Relaxed structures: I41md NbAs(001) on Fm-3m Cu(100)

1 cell of NbAs(001) on 2 of Cu(100), with [100] along [001]; the film is strained by +3.4% and +3.4% in the plane and −2.7% along its normal. The learned potential PET-MAD placed the film on the substrate, for up to three pairs of terminations. DFT then relaxed up to 6 Å on each side of the interface, with the rest of the substrate held and the rest of the film rigid, and the same atoms of each slab alone.

The strained slab of I41md NbAs(001) alone (4 As and 4 Nb atoms), relaxed in r2SCAN+rVV10:
8
Lattice="2.5239 2.5239 0 -2.5239 2.5239 0 0 0 22.4" pbc="T T F"
Nb -1.257 3.79 6.576
As -1.257 1.266 6.906
Nb 0.009 2.524 8.959
As -2.516 2.525 9.934
Nb -1.253 1.263 11.87
As -1.253 3.787 12.798
Nb 0.007 0.008 14.767
As 0.004 2.53 15.659
